Relaxed structures: amorphous Al70Mg24Y6 oxide

A learned potential made each cell by melting and quenching, and DFT then relaxed it at 0 K.

A cell of the glass, with its volume free (Al29Mg10O58Y3), relaxed in r2SCAN+rVV10:
100
Lattice="10.3144 0 0 0 10.3144 0 0 0 10.3144" pbc="T T T"
Al 0.114 4.882 0.136
Al 0.473 10.305 0.243
O 1.848 4.338 0.373
O 9.031 0.522 0.506
O 6.747 7.167 0.486
O 4.382 8.709 0.617
O 4.681 3.179 0.694
Al 6.018 5.55 0.7
O 4.283 5.897 0.941
Al 3.325 7.385 1.08
Al 6.033 8.743 1.097
O 0.834 1.562 1.273
Al 3.978 1.64 1.29
Al 9.401 2.276 1.317
Al 9.816 7.708 1.302
O 10.033 5.99 1.44
Al 6.368 2.619 1.535
O 0.736 9.029 1.606
Mg 3.453 4.387 1.903
O 6.684 4.408 1.873
O 7.858 1.886 2.226
O 5.354 1.273 2.279
O 8.6 8.203 2.388
Mg 8.318 10.155 2.377
O 3.013 2.404 2.538
O 6.457 9.218 2.719
Al 1.28 2.762 2.765
O 9.893 3.275 2.77
O 3.002 7.752 2.769
O 1.942 4.577 3.242
Al 1.479 8.581 3.184
O 5.633 6.744 3.425
Al 7.289 7.668 3.498
O 4.719 4.146 3.632
Al 6.382 4.928 3.643
Y 9.877 5.385 3.6
O 7.86 5.997 3.792
Mg 5.603 0.213 4.011
O 9.313 0.322 3.971
O 0.58 7.338 4
Al 4.213 7.516 4.068
Mg 8.384 2.165 4.208
Al 3.758 2.782 4.169
O 1.348 2.058 4.378
O 1.818 9.841 4.372
O 7.233 3.664 4.704
O 4.439 9.073 4.798
Al 0.443 0.596 4.919
Al 2.326 5.071 4.898
O 4.199 1.332 5.041
O 7.574 8.286 5.171
O 3.285 6.538 5.279
O 6.962 0.879 5.384
O 0.683 4.659 5.543
Al 3.22 10.183 5.512
O 2.988 3.584 5.651
Mg 8.417 9.952 5.655
Mg 0.221 7.699 5.851
O 9.865 1.88 6.006
Al 1.206 2.875 6.004
Al 7.631 6.973 6.318
Al 7.099 4.043 6.41
O 6.436 5.668 6.357
O 9.233 6.37 6.356
O 10.297 9.615 6.355
O 2.115 1.196 6.745
Al 2.959 7.331 6.867
O 2.764 9.112 6.916
Al 6.422 1.234 7.01
Mg 3.927 2.345 6.96
O 1.349 6.838 7.196
O 5.956 2.953 7.304
O 8.612 3.866 7.295
Al 10.113 5.069 7.262
Al 1.076 10.271 7.621
O 4.95 0.582 7.691
Al 9.454 2.318 7.731
O 0.75 3.445 7.684
O 7.207 7.611 7.945
O 7.96 1.059 7.959
Mg 5.756 6.256 8.06
O 4.012 6.971 8.2
O 3.682 3.496 8.592
O 0.172 1.124 8.7
O 10.165 5.68 8.938
Mg 0.735 7.445 8.995
Y 3.796 9.539 8.966
Al 5.376 3.265 9.241
O 1.428 9.444 9.181
O 6.026 4.905 9.386
Y 1.783 2.571 9.482
Mg 3.123 5.463 9.466
Al 7.732 8.007 9.527
Al 7.666 0.778 9.689
O 9.407 8.177 9.945
O 6.858 9.546 10.02
O 6.646 2.149 10.067
O 3.218 0.941 10.222
O 9.613 3.322 10.246
O 2.12 7.03 10.25

A cell of the glass, with its volume free (Al30Mg10O58Y2), relaxed in r2SCAN+rVV10:
100
Lattice="10.2974 0 0 0 10.2974 0 0 0 10.2974" pbc="T T T"
O 7.551 8.506 0.056
O 5.705 3.127 0.503
O 6.819 6.011 0.496
O 9.825 7.274 0.466
Al 9.994 0.474 0.598
O 1.122 1.424 0.669
O 2.309 8.395 0.747
Al 7.242 2.067 0.948
Al 3.589 9.648 0.908
Al 8.092 7.162 1.173
Mg 9.836 4.465 1.341
O 7.933 3.686 1.439
O 8.597 0.979 1.525
O 3.26 4.53 1.481
Al 0.81 7.909 1.504
Mg 7.108 9.802 1.504
O 0.081 9.509 1.789
Al 4.746 3.6 1.899
O 5.147 9.361 1.881
O 3.091 0.311 2.263
O 6.372 1.317 2.442
Mg 1.932 1.793 2.436
O 8.79 5.873 2.38
O 7.597 8.237 2.606
O 0.854 3.838 2.754
Al 2.195 5.011 2.83
O 1.484 6.7 2.808
Al 4.684 0.643 2.989
O 4.041 2.443 3.107
O 5.803 4.23 3.126
Al 7.533 4.737 3.06
Al 9.826 10.154 3.396
O 0.463 1.34 3.701
Al 7.41 1.745 3.825
Y 5.735 8.127 3.804
O 8.482 3.231 3.913
Al 10.256 2.98 4.05
Mg 8.618 7.209 3.962
O 10.108 8.544 4.036
O 3.133 4.753 4.273
O 7.053 6.106 4.254
O 8.345 0.343 4.357
Al 0.881 7.263 4.417
O 4.991 10.096 4.514
Al 4.867 3.502 4.581
O 6.181 2.162 4.981
O 10.004 6.179 5.104
O 0.749 3.666 5.503
O 7.193 8.516 5.621
O 1.891 7.727 5.738
Al 2.493 4.02 5.772
O 3.661 2.719 5.91
O 4.799 7.445 5.897
O 5.603 4.404 5.961
Mg 4.847 1.115 6.077
Al 8.234 10.01 6.083
Al 10.002 4.916 6.296
Y 6.851 5.997 6.409
Mg 7.165 3.024 6.465
O 8.38 4.482 6.599
Al 3.255 6.929 6.582
O 9.88 9.603 6.575
Al 5.819 8.689 6.816
O 8.562 1.424 6.943
O 3.057 5.231 6.934
Al 0.972 8.535 7.134
O 4.62 9.897 7.322
Mg 4.612 3.92 7.591
Al 10.278 0.722 7.678
O 7.238 9.792 7.735
O 5.935 2.089 7.765
O 1.629 10.112 7.751
O 0.36 4.965 7.896
O 2.684 7.898 8.021
O 10.129 7.578 8.108
O 6.132 7.489 8.161
O 0.676 2.233 8.255
Al 3.25 9.721 8.394
Al 7.48 1.263 8.463
O 6.328 4.803 8.585
Al 9.993 3.611 8.924
Mg 8.75 8.718 8.859
O 9.483 0.177 9.228
O 3.359 3.28 9.152
Al 0.06 6.243 9.231
O 8.244 2.735 9.353
Al 5.776 6.264 9.393
Mg 6.086 9.233 9.352
Mg 4.903 1.927 9.465
Al 1.936 2.152 9.58
O 3.297 0.739 9.687
O 4.091 5.987 9.699
Al 3.002 7.381 9.727
O 4.247 8.768 9.723
O 9.115 5.019 9.785
O 1.688 6.189 9.937
O 6.557 0.782 10.03
Al 7.412 4.369 10.038
Al 2.689 4.716 10.036
O 1.061 3.775 10.201

A cell of the glass, with its volume free (Al29Mg10O58Y3), relaxed in r2SCAN+rVV10:
100
Lattice="10.4106 0 0 0 10.4106 0 0 0 10.4106" pbc="T T T"
Al 3.787 5.052 0.101
O 0.659 2.001 0.471
O 10.348 4.656 0.484
O 4.868 1.133 0.586
O 5.4 5.334 0.631
Al 2.363 7.957 0.741
O 9.882 9.844 0.704
O 2.963 3.676 0.809
O 8.316 1.677 0.856
Y 6.775 7.04 0.948
Al 1.223 3.572 1.042
O 9.031 7.142 1.021
Al 7.449 3.207 1.233
Al 5.252 9.802 1.176
Al 9.872 1.039 1.383
O 3.663 8.921 1.358
Al 9.397 5.56 1.643
Al 9.989 8.415 1.708
O 7.847 4.783 1.921
O 1.264 7.982 2.083
O 6.438 8.809 2.14
Y 4.223 2.389 2.387
O 6.38 2.886 2.574
O 1.049 3.414 2.776
O 5.012 0.291 2.928
O 10.223 0.996 3.147
O 9.993 5.859 3.24
O 9.419 8.565 3.348
Al 6.425 4.617 3.371
Y 3.059 9.657 3.364
O 4.621 4.326 3.627
O 6.582 6.386 3.628
Al 6.324 9.6 3.677
O 7.623 0.402 3.766
O 2.654 1.472 3.772
Al 0.693 4.706 3.913
Al 9.208 10.156 4.041
Al 0.967 2.09 4.129
Mg 0.838 7.367 4.059
O 2.076 5.704 4.296
Mg 8.499 7.052 4.413
Mg 6.944 2.031 4.468
O 1.467 9.085 4.597
O 7.362 3.953 4.741
O 4.789 8.811 4.684
Al 3.587 4.982 4.885
O 7.194 8.565 4.973
O 0.228 3.569 5.133
Al 5.939 7.223 5.104
O 10.1 6.744 5.658
O 9.572 10.079 5.74
O 5.135 1.217 5.77
O 1.028 1.377 5.821
O 4.552 6.23 5.776
Mg 3.104 1.714 5.949
O 3.19 3.674 6.014
Al 0.986 10.013 5.977
Al 4.675 9.909 6.109
O 7.631 1.602 6.348
O 7.302 6.338 6.286
Al 7.576 4.543 6.373
Mg 7.743 9.874 6.526
O 2.971 10.14 6.523
Mg 9.548 2.244 6.571
Mg 0.494 4.938 6.762
Al 6.046 2.109 7.114
Al 10.017 7.626 7.135
O 5.852 9.273 7.223
O 6.274 3.849 7.319
O 9.081 4.187 7.26
O 0.848 8.849 7.351
O 2.342 5.636 7.461
Al 4.074 6.277 7.505
Al 3.009 3.771 7.801
O 8.558 8.418 7.803
Al 7.319 7.126 7.916
O 4.027 2.245 8.052
O 3.335 7.826 8.11
O 5.587 6.925 8.246
Al 2.433 9.5 8.243
O 1.337 3.364 8.344
O 0.108 6.407 8.353
O 9.417 1.528 8.625
O 1.405 0.434 8.731
O 6.4 1.285 8.714
Al 5.02 8.618 8.684
O 4.161 4.806 8.768
Al 1.804 6.826 8.784
O 3.962 10.025 8.993
Al 0.708 1.921 9.083
Mg 6.178 4.789 9.116
Mg 9.292 4.979 9.132
Mg 10.313 9.591 9.183
Al 4.675 1.165 9.278
O 7.71 6.098 9.266
Al 7.905 1.861 9.458
O 1.501 8.436 9.69
O 7.466 3.509 9.902
O 5.914 8.774 10.174
O 2.609 6.349 10.405

A cell of the glass, with its volume free (Al30Mg10O58Y2), relaxed in r2SCAN+rVV10:
100
Lattice="10.3476 0 0 0 10.3476 0 0 0 10.3476" pbc="T T T"
O 8.676 2.679 0.22
O 0.425 7.193 0.19
O 5.302 9.653 0.181
O 5.624 2.105 0.321
O 2.847 0.814 0.367
Al 7.079 7.544 0.409
Al 8.211 4.398 0.591
O 2.581 8.364 0.662
O 10.001 0.234 0.842
O 8.125 6.18 0.838
O 4.115 4.014 1.135
Al 1.167 3.897 1.434
Al 9.824 6.338 1.36
Al 8.856 1.467 1.535
O 9.855 4.586 1.53
Al 5.566 3.116 1.761
O 4.953 6.324 1.771
Al 6.118 9.973 1.752
Y 0.863 8.99 1.896
O 7.123 3.853 1.958
O 6.739 8.284 1.997
O 1.904 5.379 2.204
O 7.507 0.604 2.305
Al 3.65 5.296 2.324
Mg 3.213 1.189 2.419
O 1.818 2.638 2.468
O 4.719 10.218 2.788
O 10.034 7.201 2.855
O 9.604 2.124 2.989
Al 5.955 7.043 3.05
O 4.863 2.44 3.226
O 2.117 10.136 3.225
Al 0.789 2.661 3.91
Y 8.3 4.135 3.861
O 7.133 6.013 3.881
O 10.052 9.556 3.896
O 4.057 5.173 4.033
Mg 0.976 5.914 4.12
Mg 8.754 0.754 4.155
O 4.767 7.799 4.201
Al 9.278 8.015 4.295
O 0.072 4.204 4.385
Al 4.433 9.528 4.383
Al 5.811 1.786 4.564
O 7.474 2.268 4.7
Al 1.345 10.11 4.786
O 5.854 0.095 5.143
O 2.268 2.968 5.126
O 7.747 8.349 5.062
Al 3.75 3.857 5.156
O 0.496 1.36 5.27
O 2.296 7.09 5.275
Al 4.041 6.558 5.397
O 10.015 6.905 5.433
O 3.164 10.004 5.582
O 4.943 2.731 5.823
Mg 7.368 6.41 5.778
Al 7.166 9.64 6.074
O 8.548 0.394 6.27
O 0.778 9.346 6.301
O 7.839 4.41 6.424
O 3.595 5.095 6.412
Al 0.995 7.584 6.378
O 5.463 6.815 6.513
Mg 8.086 2.419 6.599
Al 1.269 2.593 6.561
Al 10.228 0.43 7.032
Al 3.039 10.296 7.357
O 9.927 2.419 7.516
Al 5.017 2.451 7.548
O 1.753 1.177 7.578
O 1.484 4.044 7.615
O 6.488 9.148 7.584
O 7.834 6.682 7.765
Al 6.227 7.467 7.931
O 4.374 0.895 8.039
O 6.687 2.137 7.959
Al 2.999 4.846 8.007
O 0.956 7.178 8.047
Al 7.875 4.945 8.089
O 4.143 3.599 8.558
O 2.974 9.043 8.637
Al 0.192 3.648 8.747
O 10.196 10.2 8.676
Mg 5.987 0.094 8.879
Mg 9.531 7.039 8.903
O 9.404 4.923 9.029
O 3.07 6.012 9.309
O 6.977 4.263 9.509
Al 2.006 7.461 9.495
O 5.871 7.049 9.575
Mg 1.103 1.04 9.736
Al 7.114 2.351 9.69
O 7.591 0.616 9.809
Al 8.957 9.959 9.818
O 8.367 8.368 9.909
Mg 3.708 2.508 10.114
O 1.191 3.112 10.137
Mg 4.82 5.558 10.21
Al 3.582 9.583 10.278

A cell of the glass, with its volume free (Al29Mg10O58Y3), relaxed in r2SCAN+rVV10:
100
Lattice="10.4493 0 0 0 10.4493 0 0 0 10.4493" pbc="T T T"
O 7.433 3.937 0.032
O 7.951 8.361 0.041
O 2.513 3.597 0.403
Al 6.65 9.497 0.499
O 1.488 9.205 0.675
O 3.456 7.126 0.78
Al 1.591 0.558 0.897
O 10.377 4.493 0.935
O 0.631 2.017 1
O 8.645 1.67 1.139
Y 8.426 5.708 1.191
Mg 3.519 9.139 1.227
O 0.044 7.104 1.312
Mg 4.111 2.711 1.369
Al 7.415 2.824 1.399
O 3.267 0.796 1.493
O 4.861 4.686 1.588
Al 1.356 3.486 1.804
O 5.94 2.262 2.107
Al 3.748 5.935 2.086
O 2.05 5.274 2.244
Al 0.549 8.814 2.207
O 6.847 9.608 2.254
O 0.56 0.103 2.471
Al 9.837 1.435 2.461
O 7.929 4.034 2.632
O 7.088 6.797 2.667
Al 0.721 6.275 2.784
O 2.819 2.774 3.004
Mg 5.987 4.091 3.112
Al 7.762 8.332 3.065
O 9.495 8.512 3.145
O 3.631 9.462 3.145
Mg 6.619 0.789 3.322
O 0.267 2.88 3.276
Al 3.386 0.783 3.371
O 1.496 7.781 3.352
O 4.086 6.749 3.616
O 8.552 1.272 3.727
O 10.285 5.569 4.096
Al 3.08 8.133 4.065
Mg 9.185 3.791 4.169
O 4.86 1.146 4.3
Al 1.692 2.689 4.356
Mg 5.905 6.711 4.409
O 2.127 1.002 4.723
O 6.159 4.861 4.846
O 7.945 8.028 4.94
Al 9.732 8.386 4.933
O 10.108 10.067 5.347
O 6.995 10.438 5.347
Al 8.805 0.906 5.478
O 1.395 3.841 5.613
O 2.758 8.86 5.644
Al 0.663 5.675 5.733
O 9.265 2.67 5.847
Al 5.553 0.953 5.872
O 5.457 8.046 5.91
Al 1.329 10.444 5.946
O 0.263 7.455 6.005
Al 6.99 8.856 6.154
O 6.297 2.391 6.427
Al 6.01 4.108 6.366
O 2.227 6.154 6.567
Al 4.139 8.867 6.759
O 10.045 4.976 6.922
Al 0.316 3.191 7.013
O 0.855 1.438 7.073
O 4.8 0.016 7.176
O 8.444 0.684 7.273
O 4.567 4.338 7.251
Mg 7.986 2.523 7.429
Al 1.635 7.734 7.356
O 1.335 9.499 7.478
Al 3.002 4.959 7.566
O 7.23 4.457 7.652
O 7.606 8.62 7.816
O 1.868 3.712 8.225
Al 8.876 4.876 8.18
O 3.482 8.088 8.153
Al 0.765 0.343 8.459
O 9.525 3.21 8.539
Al 8.233 10.163 8.667
O 0.926 7.144 8.879
Mg 4.994 0.487 9.142
O 3.515 5.66 9.149
Al 7.456 7.394 9.103
O 8.691 6.174 9.313
O 9.858 10.108 9.349
Al 2.673 2.627 9.401
Y 5.507 4.452 9.415
O 5.904 6.684 9.374
O 1.981 0.994 9.546
O 4.442 2.384 9.565
Al 4.258 7.362 9.584
O 6.914 0.299 9.686
Mg 10.351 8.301 10.028
Y 1.599 5.708 10.309
O 4.973 9.136 10.326
Mg 9.673 2.869 10.415

A cell of the glass, with its volume free (Al30Mg11O59Y2), relaxed in r2SCAN+rVV10:
102
Lattice="10.6211 0 0 0 10.6211 0 0 0 10.6211" pbc="T T T"
Y 1.713 0.105 0.009
Al 7.108 8.196 0.006
O 8.327 4.285 0.117
O 10.359 9.675 0.101
O 4.117 3.996 0.419
O 2.203 6.26 0.464
O 7.118 6.557 0.57
Al 8.879 5.927 0.729
Al 4.65 2.363 0.775
Mg 7.352 0.923 0.881
O 6.375 2.739 0.972
O 8.06 9.328 0.955
O 9.005 2.015 1.24
Mg 2.741 4.737 1.572
O 3.797 8.326 1.562
Al 9.858 8.761 1.628
Al 7.942 3.376 1.719
Al 2.34 7.435 1.795
O 9.177 7.186 2.05
O 3.727 1.61 2.061
O 1.394 3.497 2.191
O 6.345 0.159 2.321
O 1.224 0.568 2.331
O 1.004 8.552 2.264
O 8.761 4.865 2.426
Mg 9.963 1.083 2.591
Al 2.167 2.028 2.705
Al 7.435 9.53 2.777
O 2.638 6.177 3.048
Al 7.73 6.415 3.025
O 9.213 9.905 3.044
Mg 4.628 0.167 3.109
O 6.812 7.955 3.122
Mg 10.504 4.242 3.206
O 6.217 5.413 3.338
O 7.492 2.862 3.447
Al 1.46 9.655 3.688
O 10.065 2.429 4.129
Al 6.156 3.842 4.072
O 3.182 9.95 4.073
O 4.42 3.716 4.157
Mg 4.365 5.803 4.31
O 0.056 5.788 4.412
O 2.255 2.04 4.479
Al 1.641 6.424 4.519
O 8.065 6.686 4.827
O 1.739 8.132 4.847
O 7.178 9.705 4.838
O 5.108 1.125 4.86
O 4.824 7.662 4.94
O 0.413 10.553 4.886
Al 8.407 2.847 5.012
Al 6.63 7.934 4.978
Al 3.885 2.355 5.143
Mg 9.131 10.168 5.091
Al 0.696 1.637 5.16
Al 3.412 8.664 5.265
O 2.581 5.515 5.607
Al 9.412 5.92 5.607
Al 6.505 0.519 5.679
O 6.834 3.623 5.724
O 8.198 1.251 5.811
O 9.302 4.166 5.937
O 4.942 5.402 6.608
O 0.39 2.089 6.814
O 3.558 2.87 6.753
Al 3.354 4.627 6.837
O 6.729 7.913 6.78
O 3.54 8.627 7.023
Al 6.306 4.435 7.209
O 9.554 6.755 7.196
Mg 4.967 7.255 7.343
O 6.337 0.516 7.405
Al 9.996 3.468 7.388
Al 7.908 7.191 7.83
Al 7.95 1.093 7.933
O 9.371 10.549 7.986
Al 0.277 0.849 8.096
O 1.434 10.236 8.109
O 7.159 5.649 8.211
Al 2.247 8.735 8.192
O 8.77 2.597 8.265
O 1.572 7.073 8.446
O 5.747 3.444 8.528
O 0.059 4.508 8.538
O 2.929 4.62 8.528
Al 10.598 6.244 8.637
Mg 3.889 2.866 8.731
Mg 5.587 0.136 9.16
O 8.107 8.335 9.154
Al 2.754 6.072 9.435
O 4.387 6.814 9.411
O 7.603 0.503 9.647
O 0.524 1.645 9.649
Al 8.929 9.842 9.645
O 2.891 9.088 9.792
O 4.221 1.346 9.981
Mg 9.657 2.945 10.065
Y 6.148 4.778 10.177
O 9.928 6.588 10.165
O 5.688 9.078 10.156
Al 4.223 8.251 10.516
